Relaxed structures from a DFT study of the Si adatom on Si-terminated R-3m CaSi2(0001)

They can include metastable forms and reference structures, such as a clean host or a free molecule. Learned potentials proposed many of the starting structures, and made any amorphous part.

A slab (Ca18Si55), relaxed in r2SCAN with the first 27 atoms held:
73
Lattice="11.6073 0 0 5.8036 10.0522 0 0 0 26" pbc="T T F"
Si 0 0 6.5
Si 3.869 0 6.5
Si 7.738 0 6.5
Si 1.934 3.351 6.5
Si 5.804 3.351 6.5
Si 9.673 3.351 6.5
Si 3.869 6.702 6.5
Si 7.738 6.702 6.5
Si 11.607 6.702 6.5
Si 3.869 2.234 7.312
Si 7.738 2.234 7.312
Si 11.607 2.234 7.312
Si 5.804 5.585 7.312
Si 9.673 5.585 7.312
Si 13.542 5.585 7.312
Si 7.738 8.935 7.312
Si 11.607 8.935 7.312
Si 15.476 8.935 7.312
Ca 1.934 1.117 9.334
Ca 5.804 1.117 9.334
Ca 9.673 1.117 9.334
Ca 3.869 4.468 9.334
Ca 7.738 4.468 9.334
Ca 11.607 4.468 9.334
Ca 5.804 7.818 9.334
Ca 9.673 7.818 9.334
Ca 13.542 7.818 9.334
Si -0.001 0 11.5
Si 7.739 0 11.5
Si 9.673 3.346 11.5
Si 5.807 3.353 11.497
Si 13.539 3.353 11.497
Si 3.869 6.703 11.5
Si 7.734 6.704 11.5
Si 11.611 6.704 11.5
Si 9.673 10.048 11.497
Si 1.93 1.114 12.463
Si 5.808 1.114 12.463
Si 9.673 1.114 12.463
Si 3.869 4.473 12.463
Si 7.753 4.476 12.451
Si 11.592 4.476 12.451
Si 5.801 7.82 12.463
Si 9.673 7.801 12.451
Si 13.544 7.82 12.463
Ca 9.673 3.335 14.637
Ca 5.888 3.399 14.554
Ca 13.457 3.399 14.555
Ca 7.725 6.709 14.636
Ca 11.621 6.709 14.636
Ca 15.476 6.71 14.61
Ca 9.673 9.955 14.554
Ca 13.549 10.049 14.61
Ca 17.404 10.049 14.61
Si 3.869 2.234 16.255
Si 7.714 2.232 16.772
Si 11.631 2.232 16.773
Si 5.79 5.564 16.77
Si 9.673 5.585 16.759
Si 13.555 5.564 16.771
Si 15.476 8.935 16.825
Si 7.75 8.957 16.769
Si 11.596 8.957 16.769
Si 2.055 1.186 17.429
Si 5.683 1.186 17.429
Si 3.869 4.328 17.431
Si 7.737 4.468 17.394
Si 11.608 4.467 17.398
Si 9.673 7.82 17.396
Si 9.673 1.116 17.463
Si 5.804 7.818 17.458
Si 13.542 7.818 17.46
Si 3.869 2.233 18.773

A slab (Ca18Si55), relaxed in r2SCAN with the first 27 atoms held:
73
Lattice="11.6073 0 0 5.8036 10.0522 0 0 0 26" pbc="T T F"
Si 0 0 6.5
Si 3.869 0 6.5
Si 7.738 0 6.5
Si 1.934 3.351 6.5
Si 5.804 3.351 6.5
Si 9.673 3.351 6.5
Si 3.869 6.702 6.5
Si 7.738 6.702 6.5
Si 11.607 6.702 6.5
Si 3.869 2.234 7.312
Si 7.738 2.234 7.312
Si 11.607 2.234 7.312
Si 5.804 5.585 7.312
Si 9.673 5.585 7.312
Si 13.542 5.585 7.312
Si 7.738 8.935 7.312
Si 11.607 8.935 7.312
Si 15.476 8.935 7.312
Ca 1.934 1.117 9.334
Ca 5.804 1.117 9.334
Ca 9.673 1.117 9.334
Ca 3.869 4.468 9.334
Ca 7.738 4.468 9.334
Ca 11.607 4.468 9.334
Ca 5.804 7.818 9.334
Ca 9.673 7.818 9.334
Ca 13.542 7.818 9.334
Si 3.869 0 11.503
Si 7.741 0 11.497
Si 11.605 0 11.498
Si 5.804 3.353 11.497
Si 9.673 3.351 11.506
Si 13.541 3.353 11.497
Si 3.869 6.702 11.486
Si 7.737 6.7 11.498
Si 11.609 6.7 11.497
Si 1.927 1.122 12.459
Si 5.812 1.122 12.459
Si 9.673 1.123 12.458
Si 3.869 4.476 12.455
Si 7.743 4.465 12.458
Si 11.602 4.465 12.459
Si 5.796 7.814 12.456
Si 9.673 7.809 12.459
Si 13.549 7.814 12.455
Ca 3.869 0 14.576
Ca 7.759 0.011 14.591
Ca 11.587 0.011 14.591
Ca 5.823 3.363 14.591
Ca 13.523 3.363 14.591
Ca 3.869 6.702 14.611
Ca 7.737 6.678 14.591
Ca 11.608 6.679 14.591
Ca 9.673 3.351 14.665
Si 3.869 2.258 16.527
Si 7.717 8.923 16.527
Si 11.628 8.923 16.527
Si 7.701 2.212 16.83
Si 11.645 2.212 16.83
Si 5.81 5.582 16.797
Si 9.673 5.628 16.83
Si 13.535 5.581 16.798
Si 15.477 8.943 16.797
Si 2.046 1.053 17.428
Si 5.692 1.053 17.428
Si 9.673 1.12 17.4
Si 3.869 4.436 17.35
Si 7.74 4.466 17.4
Si 11.605 4.466 17.401
Si 5.832 7.835 17.356
Si 13.514 7.835 17.351
Si 9.672 7.947 17.428
Si 3.869 0 18.712
